Relaxed structures from a DFT study of the Se vacancy at the intrinsic stacking fault on (111) in ZnSe (F-43m)

They can include metastable forms and reference structures, such as a clean host or a free molecule. Learned potentials proposed many of the starting structures, and made any amorphous part.

A guest at one site (Se95Zn96), relaxed in r2SCAN:
191
Lattice="12.0207 -6.9402 0 0 13.8803 0 0 0 26.1967" pbc="T T T"
Zn 3.996 0.004 0.001
Zn 12.016 0.009 -0.001
Zn 6 3.469 -0.001
Zn 1.995 10.417 0.001
Se 5.999 -3.464 2.439
Se 10.008 -3.463 2.445
Se 7.998 0.005 2.439
Se 1.988 3.481 2.448
Se 10 3.477 2.448
Se 8.003 6.944 2.445
Se 3.994 6.951 2.439
Se 12.006 -6.932 2.452
Se 3.983 0.007 2.457
Se 12.007 0.026 2.456
Se 5.98 3.469 2.456
Se 1.985 10.427 2.457
Zn 8.002 -4.62 3.264
Zn 12.01 -4.619 3.278
Zn 5.993 -1.15 3.261
Zn 1.98 -1.143 3.297
Zn 10.005 -1.147 3.259
Zn 3.974 2.315 3.3
Zn 7.993 2.319 3.262
Zn 12.003 2.341 3.3
Zn 1.988 5.799 3.262
Zn 5.995 5.789 3.259
Zn 10.005 5.789 3.278
Zn 3.992 9.265 3.261
Se 7.998 -4.618 5.716
Se 11.999 -4.616 5.733
Se 5.985 -1.145 5.713
Se 9.997 -1.14 5.711
Se 7.983 2.32 5.714
Se 1.982 5.806 5.714
Se 5.986 5.792 5.711
Se 9.996 5.796 5.732
Se 3.984 9.269 5.713
Se 1.97 -1.138 5.757
Se 3.942 2.306 5.763
Se 11.994 2.373 5.763
Zn 3.982 -2.299 6.539
Zn 7.992 -2.302 6.523
Zn 12 -2.297 6.531
Zn 5.975 1.17 6.532
Zn 9.996 1.173 6.528
Zn 3.982 4.637 6.528
Zn 7.989 4.636 6.531
Zn 1.974 8.12 6.532
Zn 5.989 8.11 6.523
Zn 10 -5.774 6.565
Zn 1.932 1.151 6.654
Zn 11.989 4.692 6.654
Se 9.999 -5.773 9.004
Se 3.974 -2.295 8.994
Se 7.987 -2.293 8.974
Se 12.004 -2.299 8.979
Se 5.966 1.166 8.989
Se 9.991 1.171 8.984
Se 3.981 4.643 8.984
Se 7.993 4.634 8.98
Se 1.973 8.13 8.989
Se 5.979 8.109 8.974
Se 1.838 1.108 9.128
Se 11.98 4.794 9.129
Zn 5.987 -3.457 9.787
Zn 9.988 -3.46 9.797
Zn 3.929 0.04 9.768
Zn 7.981 0.012 9.795
Zn 11.998 0.009 9.791
Zn 1.988 3.447 9.759
Zn 5.991 3.485 9.791
Zn 10.029 3.495 9.759
Zn 3.98 6.962 9.795
Zn 7.99 6.96 9.797
Zn 1.93 10.458 9.768
Zn 11.809 -6.817 10.497
Se 10.051 -3.554 12.243
Se 9.964 3.447 12.243
Se 1.997 3.527 12.243
Se 8.104 6.952 12.243
Se 6.013 -3.472 12.252
Se 4.008 -0.023 12.255
Se 8.016 -0.043 12.26
Se 6.007 3.458 12.259
Se 0.009 6.949 12.258
Se 4.046 6.959 12.26
Se 2.024 10.42 12.254
Zn 10.538 -6.083 12.575
Zn 8.06 -2.385 13.069
Zn 4.033 -2.329 13.128
Zn 11.966 -2.311 13.073
Zn 6.038 1.143 13.086
Zn 10.004 1.123 13.083
Zn 4.029 4.655 13.083
Zn 7.984 4.672 13.074
Zn 2.029 8.079 13.086
Zn 6.096 8.092 13.069
Zn 2.301 1.365 13.194
Zn 11.989 4.264 13.194
Se 10.095 -5.829 15.291
Se 8.051 -2.347 15.531
Se 6.034 1.142 15.545
Se 10.034 1.141 15.542
Se 0.015 4.618 15.532
Se 4.029 4.62 15.542
Se 8.028 4.618 15.532
Se 2.028 8.083 15.545
Se 6.058 8.081 15.531
Se 4.031 -2.328 15.569
Se 2.017 1.144 15.564
Se 0.017 11.561 15.564
Zn 10.055 -3.576 16.28
Zn 8.124 6.96 16.28
Zn 11.964 -6.908 16.352
Zn 6.051 -3.494 16.361
Zn 4.042 -0.013 16.38
Zn 8.037 -0.037 16.359
Zn 2.017 3.486 16.367
Zn 6.033 3.462 16.365
Zn 10.01 3.45 16.367
Zn 0.018 6.924 16.365
Zn 4.051 6.938 16.359
Zn 2.032 10.386 16.38
Se 6.029 -3.481 18.816
Se 10.035 -3.502 18.758
Se 0.015 -0.009 18.798
Se 4.022 -0.005 18.826
Se 8.03 -0.017 18.812
Se 2.018 3.464 18.817
Se 6.029 3.462 18.816
Se 10.03 3.461 18.817
Se 0.016 6.928 18.815
Se 4.029 6.934 18.812
Se 8.05 6.94 18.758
Se 2.015 10.399 18.826
Zn 8.041 -4.643 19.619
Zn 2.016 -1.164 19.635
Zn 6.028 -1.17 19.64
Zn 10.033 -1.193 19.61
Zn 0.005 2.307 19.628
Zn 4.023 2.313 19.641
Zn 8.027 2.297 19.637
Zn 2.024 5.779 19.637
Zn 6.05 5.788 19.61
Zn 10.026 5.782 19.628
Zn 0.008 9.239 19.641
Zn 4.027 9.245 19.64
Se 8.024 -4.633 22.076
Se 2.005 -1.158 22.089
Se 6.015 -1.162 22.093
Se 10.025 -1.17 22.071
Se 0.005 2.311 22.083
Se 4.013 2.312 22.093
Se 8.019 2.306 22.091
Se 2.012 5.783 22.091
Se 6.025 5.783 22.071
Se 10.022 5.78 22.083
Se 0.003 9.249 22.093
Se 4.013 9.251 22.093
Zn 10.023 -5.787 22.91
Zn 4.009 -2.315 22.916
Zn 8.022 -2.321 22.905
Zn 10.021 1.143 22.906
Zn 2.006 1.156 22.913
Zn 6.014 1.152 22.916
Zn 0.006 4.625 22.911
Zn 4.021 4.63 22.906
Zn 8.018 4.622 22.911
Zn 2.009 8.096 22.916
Zn 6.021 8.093 22.905
Zn 0.001 11.564 22.913
Se 10.014 -5.782 25.364
Se 3.999 -2.309 25.37
Se 8.012 -2.314 25.359
Se 12.018 -2.306 25.367
Se 1.997 1.161 25.367
Se 6.002 1.157 25.37
Se 10.012 1.156 25.362
Se 4.005 4.631 25.362
Se 8.006 4.625 25.367
Se 12.013 4.63 25.367
Se 1.999 8.104 25.37
Se 6.01 8.098 25.359
Zn 12.015 -6.937 26.194
Zn 6.006 -3.468 26.182
Zn 10.016 -3.468 26.188
Zn 8.008 -0.001 26.183
Zn 2 3.476 26.189
Zn 10.011 3.47 26.189
Zn 4.004 6.946 26.183
Zn 8.011 6.94 26.188

A guest at one site (Se95Zn96), relaxed in r2SCAN:
191
Lattice="12.0207 -6.9402 0 0 13.8803 0 0 0 26.1967" pbc="T T T"
Se 6.018 -3.47 2.443
Se 10.019 -3.466 2.433
Se 0.004 0.002 2.438
Se 4.008 0 2.439
Se 8.017 0 2.44
Se 2.004 3.471 2.439
Se 6.01 3.47 2.44
Se 10.021 3.473 2.446
Se 0.004 6.947 2.443
Se 4.009 6.943 2.44
Se 8.018 6.941 2.446
Se 2.008 10.41 2.433
Zn 8.024 -4.626 3.271
Zn 2.006 -1.158 3.264
Zn 6.013 -1.155 3.264
Zn 10.024 -1.155 3.266
Zn 0 2.316 3.264
Zn 4.007 2.314 3.265
Zn 8.015 2.314 3.264
Zn 2.006 5.785 3.264
Zn 6.012 5.784 3.264
Zn 10.024 5.788 3.269
Zn 0.006 9.262 3.271
Zn 4.012 9.258 3.266
Se 8.04 -4.627 5.73
Se 6.024 -1.153 5.721
Se 10.037 -1.152 5.724
Se 2.015 -1.15 5.724
Se 0.012 2.32 5.724
Se 4.015 2.318 5.723
Se 8.021 2.316 5.721
Se 2.014 5.793 5.721
Se 6.016 5.788 5.721
Se 10.032 5.792 5.726
Se 0.013 9.277 5.73
Se 4.021 9.269 5.724
Zn 8.03 -2.309 6.539
Zn 2.013 1.162 6.547
Zn 6.016 1.159 6.55
Zn 10.032 1.166 6.537
Zn 4.011 4.631 6.55
Zn 8.025 4.633 6.533
Zn 2.016 8.109 6.539
Zn 6.026 8.105 6.536
Zn 10.045 -5.784 6.574
Zn 4.02 -2.297 6.559
Zn 0.02 4.63 6.558
Zn 0.013 11.591 6.574
Se 10.07 -5.789 9.038
Se 4.022 -2.279 9.018
Se 8.036 -2.306 8.993
Se 2.022 1.168 9.007
Se 6.017 1.161 9.007
Se 10.042 1.169 8.992
Se 0.037 4.623 9.018
Se 4.014 4.631 9.007
Se 8.037 4.64 8.986
Se 2.021 8.112 8.993
Se 6.034 8.112 8.992
Se 0.022 11.616 9.038
Zn 6.024 -3.452 9.819
Zn 10.038 -3.462 9.824
Zn 8.035 0.012 9.807
Zn 6.035 3.484 9.805
Zn 10.041 3.485 9.816
Zn 0.022 6.943 9.819
Zn 4.028 6.952 9.807
Zn 8.038 6.954 9.816
Zn 2.02 10.424 9.824
Zn 4.005 0.036 9.882
Zn 2.034 3.45 9.882
Zn 0.067 0.039 9.959
Se 10.039 -3.465 12.282
Se 6.016 -3.442 12.279
Se 8.046 0.013 12.265
Se 6.044 3.489 12.257
Se 10.049 3.49 12.277
Se 0.027 6.931 12.279
Se 4.034 6.961 12.265
Se 8.047 6.957 12.277
Se 2.018 10.427 12.282
Se 3.993 0.061 12.358
Se 2.049 3.428 12.358
Se 0.182 0.105 12.453
Zn 10.081 -5.798 13.063
Zn 4.014 -2.278 13.115
Zn 8.033 -2.301 13.087
Zn 6.051 1.176 13.088
Zn 10.049 1.165 13.091
Zn 0.033 4.615 13.115
Zn 8.035 4.639 13.089
Zn 4.044 4.653 13.088
Zn 2.024 8.108 13.087
Zn 6.033 8.121 13.091
Zn 0.02 11.63 13.063
Zn 2.231 1.288 13.706
Se 9.969 -5.755 15.542
Se 8.008 -2.318 15.547
Se 5.974 1.181 15.536
Se 4.01 4.583 15.536
Se 1.996 8.094 15.547
Se 0.001 11.511 15.542
Se 3.935 -2.133 15.558
Se 10.027 1.089 15.551
Se 0.121 4.474 15.558
Se 8.039 4.641 15.552
Se 5.957 8.139 15.551
Zn 3.637 0.407 16.059
Zn 2.172 2.944 16.057
Zn 5.936 -3.386 16.346
Zn 0.036 6.833 16.346
Zn 10.047 -3.425 16.372
Zn 7.966 -0.006 16.358
Zn 10.002 3.399 16.368
Zn 6.035 3.484 16.351
Zn 3.978 6.902 16.358
Zn 7.945 6.963 16.368
Zn 2.057 10.413 16.372
Zn 11.577 6.684 16.531
Se 3.925 0.043 18.623
Se 2 3.378 18.622
Se 9.994 -3.472 18.818
Se 7.979 -0.001 18.809
Se 12.006 -0.04 18.799
Se 10.003 3.448 18.821
Se 5.989 3.458 18.812
Se 3.988 6.91 18.809
Se 7.988 6.939 18.821
Se 1.991 10.391 18.818
Se 5.969 10.417 18.799
Se 11.998 6.927 18.857
Zn 5.917 -1.119 19.54
Zn 1.989 5.683 19.539
Zn 2.04 -1.164 19.598
Zn 9.984 -1.158 19.631
Zn 0.012 2.349 19.598
Zn 3.959 2.286 19.601
Zn 7.983 2.308 19.637
Zn 12.011 2.278 19.624
Zn 5.99 5.76 19.637
Zn 3.989 9.225 19.631
Zn 7.978 9.263 19.624
Zn 9.971 5.757 19.661
Se 5.969 -1.15 22.022
Se 1.989 5.744 22.022
Se 12.014 -4.632 22.058
Se 9.998 -1.16 22.084
Se 3.989 2.303 22.057
Se 7.999 2.306 22.092
Se 12.012 2.295 22.079
Se 5.997 5.775 22.092
Se 10.001 5.774 22.102
Se 3.994 9.238 22.084
Se 7.993 9.255 22.079
Se 1.995 12.72 22.058
Zn 10.005 -5.777 22.892
Zn 7.973 -2.302 22.877
Zn 12.009 -2.321 22.892
Zn 5.988 1.145 22.891
Zn 1.994 1.151 22.893
Zn 10.004 1.151 22.91
Zn 3.986 4.613 22.891
Zn 7.994 4.615 22.919
Zn 1.994 8.056 22.876
Zn 5.999 8.088 22.91
Zn 0 11.553 22.892
Zn 3.995 11.561 22.892
Se 7.999 -2.31 25.34
Se 12.014 -2.315 25.35
Se 6 1.151 25.35
Se 3.997 4.621 25.35
Se 1.999 8.082 25.34
Se 4.002 11.562 25.35
Se 1.997 1.153 25.35
Se 10.012 1.154 25.365
Se 8.008 4.623 25.371
Se 12.019 4.622 25.351
Se 6.006 8.094 25.365
Se 10.013 8.098 25.351
Zn 10.006 -3.466 26.169
Zn 3.999 -0.005 26.178
Zn 8.005 -0.002 26.179
Zn 12.018 -0.003 26.182
Zn 1.995 3.466 26.178
Zn 6 3.464 26.179
Zn 10.017 3.468 26.185
Zn 4.001 6.933 26.179
Zn 8.012 6.941 26.185
Zn 12.016 6.937 26.176
Zn 2.001 10.398 26.169
Zn 6.006 10.41 26.182

A guest at one site (Se95Zn96), relaxed in r2SCAN:
191
Lattice="12.0207 -6.9402 0 0 13.8803 0 0 0 26.1967" pbc="T T T"
Zn 12.01 -6.934 0.013
Zn 10.012 -3.467 0.012
Zn 3.987 0.012 0.018
Zn 1.992 3.476 0.013
Zn 5.978 3.469 0.033
Zn 1.988 10.439 0.032
Se 5.99 -3.459 2.44
Se 7.994 0.012 2.44
Se 9.987 3.48 2.45
Se 3.983 6.961 2.45
Se 12 -6.928 2.472
Se 10.012 -3.467 2.471
Se 3.978 0.017 2.48
Se 12.004 0.024 2.451
Se 1.983 3.482 2.473
Se 5.945 3.458 2.498
Se 7.985 6.943 2.451
Se 1.981 10.472 2.497
Zn 5.992 -1.146 3.255
Zn 9.999 -1.141 3.259
Zn -0.001 2.314 3.315
Zn 7.982 2.325 3.268
Zn 12.001 2.34 3.272
Zn 1.982 5.802 3.277
Zn 5.978 5.788 3.272
Zn 9.99 5.792 3.277
Zn 3.981 9.276 3.267
Zn 7.991 9.262 3.258
Zn 1.978 -1.088 3.38
Zn 3.935 2.302 3.381
Se 5.988 -1.144 5.708
Se 9.986 -1.127 5.712
Se 7.971 2.323 5.723
Se 11.999 2.347 5.727
Se 1.985 5.79 5.725
Se 5.97 5.785 5.727
Se 10.002 5.797 5.725
Se 3.977 9.286 5.723
Se 7.972 9.266 5.712
Se 12.017 -4.624 5.777
Se 1.971 -0.999 5.863
Se 3.854 2.262 5.863
Zn 9.981 -5.752 6.522
Zn 3.959 -2.263 6.497
Zn 7.992 -2.301 6.523
Zn 11.976 -2.298 6.522
Zn 5.943 1.174 6.497
Zn 9.993 1.184 6.534
Zn 7.994 4.647 6.52
Zn 1.977 8.105 6.52
Zn 5.975 8.104 6.534
Zn 3.987 4.604 6.559
Zn 0.01 11.595 6.559
Zn 1.827 1.258 7.148
Se 10.061 -5.773 8.965
Se 7.993 -2.301 8.978
Se 6.054 1.174 8.97
Se 10.073 1.198 8.989
Se 3.885 4.485 9.001
Se 0.013 4.584 8.965
Se 8.013 4.614 8.976
Se 6.002 8.029 8.989
Se 2.014 8.104 8.976
Se 4.014 11.522 8.97
Se 0.061 11.744 9.001
Zn 0.372 0.398 9.517
Zn 1.845 2.949 9.519
Zn 10.004 -3.462 9.759
Zn 8.085 0.02 9.801
Zn 5.977 3.501 9.804
Zn 10.082 3.555 9.793
Zn 3.966 6.842 9.793
Zn 0.04 6.906 9.793
Zn 8.063 6.923 9.793
Zn 6.029 10.34 9.801
Zn 1.96 10.425 9.804
Zn 4.437 -0.248 9.981
Se 0.076 0.036 12.082
Se 2.011 3.386 12.082
Se 10.026 -3.475 12.227
Se 4.027 -0.011 12.312
Se 8.045 -0.006 12.26
Se 6.033 3.461 12.258
Se 10.055 3.477 12.251
Se 0.027 6.91 12.25
Se 4.02 6.905 12.251
Se 8.054 6.933 12.25
Se 2.023 10.396 12.258
Se 6.032 10.387 12.26
Zn 10.096 -5.798 13.013
Zn 0.052 4.567 13.014
Zn 3.975 4.567 13.02
Zn 0.036 11.625 13.019
Zn 8.039 -2.328 13.085
Zn 1.964 1.179 13.098
Zn 6.057 1.159 13.101
Zn 10.059 1.154 13.076
Zn 8.042 4.623 13.076
Zn 2.021 8.074 13.076
Zn 6.034 8.063 13.076
Zn 4.028 11.526 13.101
Se 10.048 -5.798 15.492
Se 8.033 -2.324 15.542
Se 2.023 1.146 15.542
Se 10.04 1.152 15.536
Se 0.028 4.608 15.493
Se 4.004 4.607 15.498
Se 8.026 4.617 15.535
Se 2.018 8.091 15.535
Se 6.026 8.08 15.536
Se 0.016 11.58 15.497
Se 6.032 1.148 15.552
Se 4.025 11.553 15.552
Zn 10.049 -3.488 16.333
Zn 10.042 3.473 16.345
Zn 0.02 6.916 16.344
Zn 4.017 6.918 16.346
Zn 8.044 6.935 16.344
Zn 0.012 -0.006 16.362
Zn 4.027 -0.012 16.367
Zn 8.04 -0.009 16.366
Zn 2.014 3.463 16.362
Zn 6.011 3.472 16.351
Zn 2.002 10.409 16.35
Zn 6.032 10.392 16.366
Se 6.018 -3.475 18.82
Se 10.029 -3.477 18.795
Se 0.004 -0.003 18.816
Se 4.013 -0.003 18.821
Se 8.023 -0.004 18.82
Se 2.009 3.468 18.816
Se 6.013 3.471 18.808
Se 10.026 3.469 18.805
Se 0.008 6.931 18.804
Se 4.012 6.933 18.805
Se 8.026 6.938 18.804
Se 2.004 10.408 18.808
Zn 8.027 -4.631 19.632
Zn 6.017 -1.161 19.643
Zn 10.028 -1.166 19.632
Zn 0.004 2.311 19.639
Zn 4.012 2.313 19.64
Zn 8.019 2.315 19.63
Zn 2.01 5.782 19.641
Zn 6.019 5.784 19.631
Zn 10.021 5.779 19.641
Zn 0.003 9.246 19.631
Zn 4.008 9.249 19.63
Zn 2.006 12.719 19.64
Se 8.015 -4.627 22.089
Se 12.017 -4.624 22.096
Se 1.998 -1.154 22.096
Se 6.008 -1.155 22.1
Se 10.018 -1.158 22.089
Se 4.002 2.317 22.097
Se 8.007 2.315 22.089
Se 12.017 2.316 22.089
Se 2.001 5.791 22.1
Se 6.006 5.786 22.089
Se 10.009 5.782 22.1
Se 4.002 9.258 22.089
Zn 4 -2.31 22.921
Zn 8.015 -2.314 22.915
Zn 12.019 -2.311 22.922
Zn 1.998 1.16 22.922
Zn 6.004 1.161 22.921
Zn 10.012 1.158 22.908
Zn 4.003 4.631 22.921
Zn 8.002 4.625 22.925
Zn 12.015 4.628 22.921
Zn 1.999 8.108 22.925
Zn 6.006 8.101 22.908
Zn 10.014 8.097 22.922
Se 3.991 -2.3 25.38
Se 8.01 -2.311 25.372
Se 12.012 -2.305 25.38
Se 1.988 1.165 25.38
Se 5.991 1.163 25.38
Se 10.005 1.164 25.364
Se 3.991 4.636 25.38
Se 7.983 4.624 25.384
Se 12.005 4.636 25.38
Se 1.991 8.125 25.384
Se 5.998 8.104 25.364
Se 10.006 8.1 25.38
Zn 5.998 -3.462 26.183
Zn 8.001 0.007 26.183
Zn 12.01 0.014 26.192
Zn 9.997 3.477 26.192
Zn 7.997 6.943 26.192
Zn 3.991 6.954 26.192

A guest at one site (Se95Zn96), relaxed in r2SCAN:
191
Lattice="12.0207 -6.9402 0 0 13.8803 0 0 0 26.1967" pbc="T T T"
Zn 0.226 -0.131 0.675
Se 6.003 -3.465 2.431
Se 9.995 -3.47 2.427
Se 3.919 -0.017 2.428
Se 7.98 -0.012 2.433
Se 12.013 -0.002 2.435
Se 10.028 3.425 2.413
Se 2.049 3.485 2.413
Se 6.009 3.478 2.435
Se 4.001 6.976 2.433
Se 8.003 6.961 2.427
Se 1.976 10.495 2.428
Zn 1.487 -0.859 2.762
Zn 5.933 -1.144 3.236
Zn 4.032 2.262 3.248
Zn 7.995 2.294 3.248
Zn 2.012 5.811 3.248
Zn 0.058 9.258 3.248
Zn 3.959 9.315 3.236
Zn 7.987 -4.61 3.285
Zn 9.994 -1.132 3.254
Zn 5.978 5.792 3.254
Zn 0.022 2.67 3.36
Zn 9.719 5.586 3.361
Se 1.913 -1.103 5.455
Se 7.974 -4.603 5.722
Se 12.007 -4.631 5.724
Se 5.968 -1.137 5.693
Se 9.993 -1.147 5.708
Se 3.991 2.321 5.702
Se 8.001 2.326 5.704
Se 12.007 2.325 5.702
Se 1.988 5.79 5.705
Se 5.991 5.801 5.708
Se 10.015 5.8 5.724
Se 3.97 9.282 5.693
Zn 3.888 -2.244 6.415
Zn 9.967 -5.752 6.524
Zn 7.97 -2.279 6.527
Zn 12.001 -2.289 6.537
Zn 2.011 1.094 6.489
Zn 5.991 1.169 6.523
Zn 10.008 1.173 6.526
Zn 3.99 4.629 6.526
Zn 7.984 4.633 6.537
Zn 1.985 8.109 6.523
Zn 5.96 8.12 6.527
Zn 0.059 11.594 6.49
Se 3.966 -2.288 8.904
Se 1.99 1.158 8.948
Se 12.014 4.64 8.948
Se 10.005 -5.775 8.972
Se 7.992 -2.299 8.978
Se 12.005 -2.308 8.982
Se 5.997 1.165 8.977
Se 10.006 1.165 8.978
Se 3.995 4.634 8.978
Se 8.003 4.639 8.982
Se 1.991 8.106 8.977
Se 5.988 8.111 8.978
Zn 12.017 -6.936 9.794
Zn 9.995 -3.461 9.803
Zn 5.964 -3.442 9.772
Zn 3.989 0 9.79
Zn 8 0.013 9.807
Zn 12.011 0.01 9.806
Zn 1.994 3.467 9.793
Zn 5.997 3.475 9.806
Zn 10.016 3.482 9.793
Zn 3.99 6.947 9.807
Zn 7.996 6.957 9.803
Zn 1.996 10.428 9.791
Se 5.997 -3.461 12.24
Se 12.016 -6.936 12.254
Se 10.01 -3.467 12.261
Se 4.001 0.001 12.252
Se 8.01 0.005 12.265
Se 12.016 0.002 12.264
Se 1.998 3.469 12.255
Se 6.007 3.474 12.264
Se 10.016 3.477 12.255
Se 4.002 6.942 12.265
Se 8.008 6.947 12.261
Se 2.001 10.417 12.252
Zn 10.014 -5.781 13.09
Zn 4.003 -2.31 13.094
Zn 8.002 -2.312 13.086
Zn 12.017 -2.313 13.092
Zn 2 1.157 13.088
Zn 6.003 1.158 13.088
Zn 10.015 1.164 13.091
Zn 4 4.627 13.091
Zn 8.013 4.631 13.092
Zn 1.999 8.104 13.088
Zn 6.004 8.108 13.086
Zn -0.001 11.571 13.088
Se 10.024 -5.787 15.55
Se 8.019 -2.318 15.546
Se 2.009 1.152 15.548
Se 6.013 1.154 15.547
Se 10.022 1.159 15.549
Se 4.008 4.623 15.549
Se 2.008 8.097 15.547
Se 6.018 8.096 15.546
Se 0.007 11.566 15.548
Se 4.018 -2.319 15.553
Se 0.004 4.625 15.552
Se 8.018 4.626 15.552
Zn 6.023 -3.476 16.386
Zn 10.022 -3.475 16.378
Zn 0.007 -0.003 16.378
Zn 4.012 -0.005 16.376
Zn 8.019 -0.003 16.368
Zn 2.006 3.464 16.378
Zn 6.013 3.466 16.373
Zn 10.025 3.472 16.378
Zn 0.005 6.941 16.373
Zn 4.013 6.939 16.368
Zn 8.021 6.939 16.378
Zn 2.011 10.409 16.376
Se 6.043 -3.488 18.842
Se 10.034 -3.48 18.833
Se 0.015 -0.008 18.832
Se 4.022 -0.012 18.829
Se 8.028 -0.007 18.82
Se 2.012 3.457 18.832
Se 6.017 3.459 18.827
Se 10.033 3.47 18.832
Se 0.014 6.941 18.827
Se 4.021 6.933 18.82
Se 8.031 6.932 18.833
Se 2.022 10.404 18.829
Zn 6.028 -1.17 19.647
Zn 10.033 -1.163 19.642
Zn 8.029 2.307 19.639
Zn 2.017 5.774 19.639
Zn 6.024 5.774 19.642
Zn 4.028 9.246 19.647
Zn 8.049 -4.646 19.689
Zn 2.019 -1.165 19.659
Zn 0.011 2.299 19.668
Zn 4.015 2.3 19.66
Zn 10.035 5.782 19.668
Zn 0.016 9.254 19.659
Se 2.026 -1.169 22.111
Se 6.037 -1.177 22.1
Se 10.038 -1.167 22.095
Se 0.02 2.293 22.125
Se 4.012 2.288 22.115
Se 8.035 2.303 22.092
Se 2.024 5.771 22.092
Se 6.03 5.771 22.095
Se 10.045 5.776 22.125
Se 4.038 9.241 22.1
Se 0.025 9.262 22.115
Se 8.086 -4.668 22.153
Zn 4.029 -2.326 22.93
Zn 8.04 -2.337 22.917
Zn 6.032 1.143 22.906
Zn 10.043 1.148 22.907
Zn 0.021 4.614 22.912
Zn 4.028 4.609 22.908
Zn 8.035 4.615 22.912
Zn 2.027 8.085 22.905
Zn 6.045 8.087 22.917
Zn 2.008 1.129 22.976
Zn 0.027 11.577 22.976
Zn 10.096 -5.828 23.059
Se 4.017 -2.319 25.376
Se 8.05 -2.344 25.373
Se 1.98 1.103 25.428
Se 6.047 1.143 25.358
Se 10.042 1.147 25.364
Se 0.016 4.612 25.367
Se 4.028 4.611 25.364
Se 8.035 4.621 25.367
Se 2.034 8.072 25.357
Se 6.055 8.082 25.373
Se 0.035 11.614 25.427
Se 10.21 -5.895 25.537
Zn 10.049 -3.545 26.142
Zn 2.021 3.424 26.129
Zn 10.066 3.478 26.129
Zn 8.095 6.951 26.142
Zn 6.019 -3.474 26.165
Zn 4.032 0.022 26.184
Zn 8.043 -0.02 26.17
Zn 6.034 3.454 26.17
Zn 0.026 6.928 26.17
Zn 4.039 6.926 26.17
Zn 1.998 10.378 26.184
